Relaxed structures: amorphous Hf39Zr36La25 oxynitride with 6% N

A learned potential made each cell by melting and quenching, and DFT then relaxed it at 0 K.

A cell of the glass, with its volume free (Hf14La8N4O60Zr13), relaxed in r2SCAN+rVV10:
99
Lattice="11.1337 0 0 0 11.1337 0 0 0 11.1337" pbc="T T T"
O 6.697 1.909 0.245
O 0.961 3.467 0.25
O 2.198 8.893 0.193
O 10.842 10.301 0.264
La 1.123 1.108 0.545
O 6.183 7.073 0.542
O 10.216 6.065 0.697
O 2.666 6.069 0.794
O 6.71 4.572 0.914
N 3.844 0.548 0.987
Zr 4.73 5.275 1.025
O 8.68 8.179 1.03
Zr 10.618 8.442 1.153
N 4.021 3.367 1.308
Hf 0.904 5.209 1.257
Hf 8.099 6.089 1.261
O 8.983 1.564 1.522
Hf 6.774 8.836 1.542
O 4.729 9.296 1.522
Zr 7.488 2.916 1.874
O 8.842 4.525 2.38
O 0.673 7.238 2.409
La 2.971 8.014 2.569
Zr 4.984 0.105 2.715
O 1.547 1.241 2.737
O 4.619 6.408 2.679
O 7.205 7.101 2.845
Hf 2.786 2.942 2.978
O 1.439 4.468 2.976
O 10.274 9.341 2.968
N 6.852 10.239 3.092
O 6.397 1.777 3.161
La 9.122 0.266 3.446
O 6.63 4.361 3.766
O 3.931 1.455 3.956
O 9.541 2.652 4.199
O 4.004 4.067 4.155
O 1.676 9.415 4.159
O 4.376 9.942 4.235
Zr 5.92 6.352 4.3
Zr 11.05 7.899 4.355
Hf 8.711 4.529 4.456
Hf 1.76 0.299 4.559
O 9.588 6.511 4.566
Hf 5.496 2.827 4.761
O 1.651 2.559 4.984
Hf 6.184 10.07 5.204
N 10.98 0.409 5.272
O 4.245 6.793 5.271
O 1.41 7.002 5.341
O 6.722 8.158 5.321
La 2.482 4.916 5.729
O 8.043 10.913 5.716
Zr 10.886 2.515 5.803
O 7.422 3.202 5.834
O 7.491 5.714 5.789
O 5.763 1.028 5.913
O 9.914 8.785 5.961
O 9.82 4.275 6.206
La 3.063 8.64 6.205
Zr 8.37 7.486 6.35
O 2.478 10.962 6.356
O 4.479 3.272 6.596
Zr 9.852 10.737 6.739
Hf 7.402 1.526 7.019
O 9.438 1.66 7.142
O 5.167 9.886 7.052
Hf 8.178 4.461 7.522
La 3.687 1.112 7.639
O 0.993 2.995 7.55
O 3.385 5.55 7.776
O 9.223 6.378 7.78
O 6.516 5.538 8.157
O 7.265 8.207 8.202
O 6.868 2.971 8.327
Zr 4.889 4.295 8.297
O 1.955 8.595 8.307
O 7.64 0.065 8.421
O 10.432 10.343 8.572
Hf 6.206 9.854 8.809
O 9.5 4.175 9.098
Zr 0.182 3.361 9.31
O 3.976 2.841 9.378
O 4.904 0.21 9.536
O 0.735 5.386 9.631
Zr 10.028 6.266 9.638
La 2.64 6.785 9.62
Hf 6.348 6.928 9.641
O 4.823 8.453 9.636
Hf 0.83 9.66 9.561
O 2.232 11.117 9.795
O 10.674 1.637 10.023
O 4.765 5.577 10.075
O 11.012 7.951 10.163
O 8.117 6.236 10.31
La 8.745 0.486 10.533
O 6.943 9.816 10.841
Zr 3.826 10.042 10.862
Hf 4.759 2.005 11.043

A cell of the glass, with its volume free (Hf14La10N4O63Zr13), relaxed in r2SCAN+rVV10:
104
Lattice="11.2132 0 0 0 11.2132 0 0 0 11.2132" pbc="T T T"
Hf 4.497 2.877 0.031
O 11.114 7.508 0.16
La 2.115 0.542 0.33
Hf 9.055 7.305 0.326
O 6.353 3.717 0.406
O 8.885 2.954 0.497
O 8.615 9.341 0.516
La 11.062 3.816 0.553
O 3.521 7.497 0.681
O 2.244 2.988 0.847
La 5.772 6.02 1.022
Hf 9.937 10.741 0.97
O 1.608 5.646 1.138
O 5.453 8.962 1.297
O 4.365 1.382 1.386
O 9.849 5.857 1.676
O 7.708 7.449 1.953
Hf 0.336 6.974 2.147
O 4.537 4.253 2.177
N 2.726 10.299 2.224
La 7.391 2.61 2.283
O 10.726 9.033 2.296
O 0.182 0.435 2.352
O 8.783 0.449 2.458
Zr 2.635 3.955 2.527
Zr 3.748 8.498 2.493
La 7.193 9.695 2.706
O 6.939 4.987 2.982
Zr 3.996 0.473 3.241
O 9.729 3.208 3.247
O 1.814 7.959 3.238
O 6.138 0.683 3.296
Zr 8.532 6.212 3.324
Hf 1.006 10.016 3.329
O 2.701 2.107 3.389
O 1.053 4.986 3.454
O 4.509 6.811 3.717
O 4.823 9.69 3.795
Zr 10.16 1.35 3.971
O 10.485 6.612 4.009
Zr 5.329 4.775 4.36
O 3.388 4.217 4.631
O 7.723 7.586 4.62
Zr 10.757 4.434 4.698
O 2.092 11.21 4.745
O 6.383 3.029 4.769
O 10.753 10.625 4.943
O 0.457 2.534 4.998
O 8.808 5.085 5.162
La 2.144 6.428 5.186
Zr 6.451 0.973 5.325
O 4.34 1.197 5.374
N 8.663 1.295 5.435
O 7.201 10.214 5.359
Hf 2.571 2.317 5.471
La 5.495 8.299 5.55
O 1.709 8.666 5.986
O 5.966 5.357 6.16
O 0.395 5.296 6.329
Zr 9.037 10.549 6.258
Hf 8.645 6.98 6.365
Zr 1.141 10.639 6.452
O 3.879 6.831 6.732
La 7.613 3.679 6.807
O 9.697 8.574 6.784
O 2.817 3.591 7.061
O 2.05 1.172 7.213
O 4.332 9.501 7.262
O 6.37 1.167 7.441
N 6.908 7.519 7.4
O 10.655 0.056 7.615
O 9.146 5.515 7.645
Hf 2.815 8.272 7.795
O 11.053 3.152 7.955
O 8.22 10.472 8.131
La 4.201 0.353 8.296
Hf 11.017 5.258 8.337
Zr 5.44 6.239 8.26
O 1.727 9.917 8.277
Hf 1.847 2.877 8.598
O 1.075 7.001 8.649
O 8.414 2.471 8.823
O 6.531 4.626 8.784
Zr 7.451 8.706 8.939
Hf 10.232 1.507 8.953
Hf 7.252 0.719 9.315
N 3.783 7.368 9.329
La 11.039 8.975 9.314
O 9.072 7.755 9.547
O 1.401 4.583 9.611
O 6.152 10.177 9.705
O 3.259 2.056 9.755
O 9.936 4.737 10.017
O 6.191 7.492 10.005
O 5.805 1.707 10.142
O 0.496 1.913 10.154
O 3.508 10.361 10.237
Hf 7.946 4.05 10.29
O 9.088 0.483 10.396
Zr 2.515 6.152 10.486
O 4.046 4.878 10.623
Hf 4.676 8.842 10.615
O 0.265 10.441 10.978
O 7.782 5.826 11.112

A cell of the glass, with its volume free (Hf14La8N4O60Zr13), relaxed in r2SCAN+rVV10:
99
Lattice="11.1543 0 0 0 11.1543 0 0 0 11.1543" pbc="T T T"
Zr 0.796 0.661 0.092
Hf 6.373 1.49 0.129
O 3.22 7.777 0.173
O 0.825 6.655 0.351
O 4.717 0.256 0.476
O 9.98 1.534 0.459
O 5.377 3.092 0.487
Hf 1.409 8.668 0.736
N 6.71 6.294 0.754
O 7.85 3.559 1.161
O 5.59 8.811 1.194
La 3.247 2.823 1.342
O 8.737 8.909 1.332
O 3.672 5.307 1.422
O 0.433 10.473 1.58
O 7.127 0.917 1.845
O 1.318 1.652 1.809
Zr 8.983 2.215 2.185
Zr 4.561 10.248 2.225
La 10.873 5.862 2.402
O 0.142 8.178 2.532
O 2.649 9.405 2.451
O 1.576 4.286 2.642
La 6.301 4.396 2.64
Hf 10.006 9.806 2.741
La 7.097 7.815 2.761
O 3.718 0.799 2.943
O 10.219 3.571 2.903
O 9.377 0.507 3.211
Zr 1.75 0.293 3.272
Zr 3.225 5.33 3.394
O 8.156 5.815 3.559
O 4.322 3.591 3.669
O 1.782 6.666 3.698
O 5.847 9.848 3.684
O 7.655 2.738 3.912
O 5.084 6.496 3.905
Zr 1.574 8.584 4.242
O 0.292 10.213 4.176
Hf 0.625 3.443 4.257
O 8.771 9.251 4.326
La 7.326 0.342 4.366
O 1.655 1.755 4.584
O 10.911 5.197 4.885
O 2.707 10.356 4.991
O 2.267 4.32 5.23
La 8.774 4.437 5.336
O 10.309 2.609 5.475
O 0.113 7.941 5.611
O 3.062 7.864 5.612
La 3.584 2.478 5.835
Hf 5.022 7.14 5.804
Zr 9.738 9.048 6.228
La 1.423 6.135 6.486
O 4.003 5.75 6.726
O 6.568 6.106 6.719
Hf 3.309 9.712 6.734
O 5.185 8.893 6.838
O 6.933 0.141 6.856
O 10.604 10.705 6.926
O 7.836 8.543 6.972
Zr 10.909 1.589 7.068
O 5.96 3.152 7.058
O 1.712 1.997 7.151
O 9.655 5.771 7.524
O 3.684 0.182 7.825
O 8.95 1.997 7.784
O 1.781 9.038 7.757
Hf 6.981 1.775 8.027
Hf 5.153 4.845 8.075
Hf 8.013 6.789 8.057
O 3.61 3.554 8.249
O 9.984 8.463 8.302
Hf 6.543 9.783 8.322
N 11.107 3.526 8.544
Zr 0.343 9.86 8.837
O 1.479 6.04 8.89
Hf 1.909 2.838 9.015
O 7.011 5.108 8.987
O 5.879 0.635 9.323
N 0.071 0.894 9.25
Zr 10.758 5.426 9.305
O 6.99 7.974 9.437
O 4.878 9.3 9.514
O 8.112 10.272 9.579
O 4.439 5.975 9.665
Zr 9.725 2.402 9.754
Hf 3.763 10.975 9.83
O 7.606 2.516 9.913
O 9.022 6.585 10.041
O 2.628 1.534 10.402
N 1.938 10.146 10.45
Hf 8.866 8.67 10.471
O 1.882 3.998 10.724
O 9.781 4.29 10.731
Zr 2.611 5.876 10.737
O 10.815 9.04 10.659
Hf 7.778 4.96 10.828
Zr 5.33 7.563 10.808

A cell of the glass, with its volume free (Hf14La10N4O63Zr13), relaxed in r2SCAN+rVV10:
104
Lattice="11.319 0 0 0 11.319 0 0 0 11.319" pbc="T T T"
O 7.853 7.96 0.032
La 7.864 1.824 0.111
Zr 5.125 10.742 0.417
La 0.501 6.029 0.475
O 7.087 10.733 0.727
O 7.78 4.096 0.923
O 10.165 2.103 1.142
O 5.69 6.137 1.201
Hf 3.876 6.989 1.152
O 2.644 5.371 1.272
N 4.895 8.937 1.466
O 1.633 2.314 1.646
La 3.792 3.571 1.953
N 9.367 10.048 1.997
N 4.38 0.573 2.077
N 2.047 9.888 2.1
O 11.232 7.537 2.187
La 7.107 8.056 2.265
O 7.655 1.518 2.482
O 10.675 4.73 2.531
Zr 11.259 9.485 2.578
Hf 2.129 0.543 2.674
Hf 11.271 2.897 2.897
O 0.107 0.439 2.964
O 3.414 7.372 3.001
La 8.054 3.932 3.234
Hf 3.832 9.406 3.239
Zr 9.2 0.416 3.359
O 5.807 3.05 3.363
Hf 5.912 0.973 3.494
O 4.284 4.968 3.847
O 8.08 6.25 3.751
O 9.71 2.417 4.025
O 1.458 3.191 4.156
La 10.542 6.584 4.165
O 7.454 10.954 4.201
O 5.98 8.038 4.422
O 2.677 0.231 4.509
O 5.061 10.575 4.529
O 11.142 9 4.554
Hf 3.6 6.569 4.912
O 1.595 6.275 5.029
O 3.327 8.625 5.026
O 9.932 0.081 5.263
O 5.213 1.765 5.328
Zr 5.207 3.842 5.322
O 8.399 8.388 5.296
O 7.196 4.328 5.636
Hf 7.184 6.629 5.595
Hf 6.624 9.646 5.631
Hf 1.332 4.286 5.825
O 10.666 4.901 5.766
Hf 3.997 0.327 6.107
O 5.303 5.974 6.054
O 3.322 4.532 6.204
Zr 9.77 9.633 6.169
La 1.54 8.615 6.353
O 10.682 7.704 7.039
O 8.087 10.473 6.978
La 10.066 1.66 7.132
O 1.072 2.623 7.057
O 6.499 8.1 7.137
O 2.866 10.331 7.135
O 5.53 10.667 7.113
O 3.249 7.18 7.212
O 8.307 6.172 7.25
O 11.033 10.332 7.644
O 7.746 1.883 7.704
O 5.457 3.869 7.694
Hf 10.331 5.707 7.691
O 3.8 1.499 7.761
O 0.993 5.17 7.782
Hf 4.247 5.602 7.9
Hf 7.557 3.96 7.989
O 9.575 3.861 8.095
La 4.303 8.95 8.558
Zr 7.069 11.313 8.559
La 1.782 0.288 8.715
Hf 1.418 3.558 8.915
Zr 7.339 7.6 8.995
O 3.277 4.368 9.092
Zr 10.942 8.542 9.092
O 8.954 8.837 9.137
O 1.588 9.094 9.123
O 11.308 1.84 9.25
O 5.254 6.723 9.297
Zr 4.591 2.596 9.357
O 7.643 5.619 9.52
O 10.793 6.583 9.514
O 6.381 9.508 9.515
O 6.843 3.252 9.757
O 8.61 0.104 9.937
O 5.7 0.879 9.991
O 2.591 2.141 10.021
O 3.542 10.329 10.424
O 0.564 3.982 10.677
O 1.054 0.088 11.121
Zr 6.498 4.939 11.057
O 10.995 9.087 11.106
Zr 0.429 1.967 11.247
O 2.404 7.585 11.235
Zr 8.775 9.733 11.239
O 4.907 3.614 11.251
Zr 1.842 9.522 11.254

A cell of the glass, with its volume free (Hf14La8N4O60Zr13), relaxed in r2SCAN+rVV10:
99
Lattice="10.8889 0 0 0 10.8889 0 0 0 10.8889" pbc="T T T"
O 8.862 6.413 0.064
O 3.907 8.426 0.226
Hf 4.708 6.593 0.358
O 0.197 1.684 0.746
O 5.294 4.402 0.728
Zr 7.45 4.887 0.731
O 1.823 10.362 0.749
O 1.51 4.489 0.833
Zr 10.786 5.945 0.813
O 9.737 4.054 0.879
O 8.576 0.979 1.004
O 0.288 7.845 1.096
La 10.404 10.308 1.273
O 5.915 1.711 1.418
O 6.438 6.919 1.505
Hf 3.445 3.911 1.626
Zr 6.967 10.77 1.618
O 8.261 9.085 1.716
Zr 3.648 9.894 1.661
O 2.351 2.123 1.84
O 3.42 5.954 1.775
Hf 0.441 3.192 2.159
O 7.505 4.001 2.521
N 5.52 9.56 2.547
O 10.658 5.49 2.856
O 2.63 8.687 2.958
O 3.78 0.354 3.305
Hf 6.313 2.646 3.315
O 4.431 3.273 3.27
Hf 6.074 7.706 3.419
O 9.988 2.624 3.475
O 1.955 3.859 3.533
La 9.403 7.81 3.603
O 10.414 9.83 3.6
O 6.952 0.749 3.699
O 1.232 0.748 4.041
La 2.544 6.25 3.962
Hf 2.863 1.98 4.088
O 4.93 6.143 4.064
O 7.525 6.346 4.26
Zr 1.536 9.651 4.35
O 0.68 7.658 4.499
Zr 5.265 10.531 4.547
La 9.26 4.497 4.577
O 7.223 8.974 4.627
O 4.717 8.549 4.777
La 9.8 0.785 5.017
O 6.94 3.533 5.066
O 4.693 1.706 5.375
Hf 6.15 5.353 5.474
O 3.168 10.182 5.741
O 2.192 2.081 6.079
O 9.232 7.568 6.116
O 9.524 2.863 6.177
O 2.51 7.194 6.345
O 0.723 9.639 6.326
O 4.527 4.639 6.407
Zr 0.432 7.408 6.534
O 10.818 5.335 6.665
Hf 4.081 8.395 6.666
Hf 7.596 8.849 6.661
N 8.624 10.519 6.812
O 5.581 7.004 6.911
Zr 3.878 2.83 7.021
O 5.699 9.778 7.12
O 0.189 1.082 7.191
Hf 2.039 0.17 7.274
O 7.247 5.026 7.297
Zr 0.289 3.162 7.471
La 7.659 2.517 7.692
O 2.246 4.039 7.703
O 3.554 1.149 8.264
O 10.876 8.166 8.324
O 3.323 9.357 8.326
Zr 9.999 10.328 8.321
Hf 5.357 5.527 8.369
La 9.131 6.002 8.389
O 5.202 3.5 8.571
O 7.873 8.099 8.555
O 9.619 3.696 8.686
O 6.169 1.147 9.053
O 9.141 1.095 9.08
Zr 5.007 10.462 9.148
O 1.177 10.719 9.183
O 1.014 2.685 9.426
N 3.677 5.996 9.514
Hf 2.161 4.587 9.626
O 0.662 5.94 9.744
O 6.405 6.275 9.936
La 1.713 8.357 9.966
O 9.448 9.447 10.193
N 7.432 3.344 10.298
Hf 5.508 2.505 10.446
Hf 2.053 1.305 10.623
Zr 9.345 2.403 10.559
O 3.4 3.053 10.576
Zr 7.849 8.289 10.608
O 6.399 9.755 10.617
O 4.054 0.456 10.777

A cell of the glass, with its volume free (Hf14La10N4O63Zr13), relaxed in r2SCAN+rVV10:
104
Lattice="11.2552 0 0 0 11.2552 0 0 0 11.2552" pbc="T T T"
O 1.913 2.13 0.042
O 3.803 6.244 0.249
O 4.696 1.27 0.446
O 10.183 3.626 0.449
O 1.421 7.371 0.461
O 8.097 8.762 0.55
Hf 5.266 8.062 0.798
O 2.744 10.28 0.809
O 10.161 0.674 1.027
Hf 0.925 3.517 1.094
Zr 8.646 2.303 1.159
La 8.728 5.972 1.373
O 6.451 6.663 1.509
Zr 9.684 9.388 1.521
O 5.525 9.881 1.475
O 2.856 4.217 1.72
Hf 2.485 6.362 1.895
O 0.538 10.003 1.885
O 7.428 0.778 1.991
O 3.624 8.102 1.968
O 7.719 3.889 2.194
O 10.126 7.639 2.256
O 0.759 5.25 2.537
La 5.108 0.948 2.766
O 0.978 2.23 2.77
Hf 11.034 0.632 2.925
Zr 2.469 9.593 2.902
O 9.501 2.086 3.067
O 9.482 10.382 3.278
La 5.753 5.546 3.383
O 1.573 7.761 3.453
O 3.116 0.187 3.688
O 9.384 5.457 3.722
O 3.494 5.975 3.691
O 4.673 3.21 3.92
Zr 11.076 6.649 3.911
Hf 8.073 0.305 4.093
Hf 8.601 3.625 4.086
La 2.349 3.897 4.158
O 6.318 10.603 4.195
O 0.835 10.615 4.378
O 7.205 2.082 4.476
O 3.753 8.842 4.463
O 6.54 7.385 4.594
O 10.061 0.838 5.034
O 6.965 4.509 5.018
Zr 5.616 8.947 5.21
Hf 2.889 7.103 5.344
O 10.459 8.055 5.324
Hf 2.087 0.663 5.495
N 1.04 5.98 5.507
O 1.14 2.534 5.725
Zr 5.662 2.945 5.736
Hf 10.542 10.086 5.793
O 9.517 3.656 5.892
O 8.484 10.389 5.92
O 3.662 2.056 6.286
O 3.65 5.147 6.259
O 6.124 1.14 6.512
O 4.566 7.591 6.589
O 3.192 10.741 6.633
Zr 10.55 2.118 6.655
O 1.907 8.345 6.679
La 8.04 5.501 6.89
N 0.591 0.18 6.979
Zr 0.237 7.184 7.056
O 5.993 9.854 7.143
Hf 7.555 11.238 7.513
N 6.088 3.981 7.585
O 10.789 9.162 7.656
Zr 4.493 0.69 7.785
O 8.915 1.441 7.784
La 2.206 3.523 7.813
Hf 4.84 5.743 7.786
O 9.83 6.434 8.027
Zr 1.748 9.951 8.009
O 6.572 6.907 8.15
O 1.012 5.73 8.445
O 11.25 2.952 8.462
Hf 5.007 8.72 8.52
O 8.759 4.165 8.861
O 6.258 0.947 8.969
O 3.833 7.217 8.956
O 3.513 1.912 9.082
Zr 7.212 2.926 9.142
O 3.591 4.814 9.141
N 3.836 10.366 9.127
O 8.309 10.369 9.145
O 1.477 8.306 9.379
Zr 10.571 4.882 9.51
La 8.731 8.122 9.515
La 10.284 0.565 9.776
O 1.247 10.938 9.866
Hf 2.266 6.462 9.982
O 5.991 8.676 10.232
O 8.296 1.617 10.557
O 9.768 6.314 10.647
Zr 3.063 0.533 10.693
O 6.459 3.686 10.743
O 1.188 4.798 10.752
O 10.434 9.485 10.815
La 4.203 3.702 11.101
La 6.684 10.954 11.066
Hf 1.139 9.293 11.174
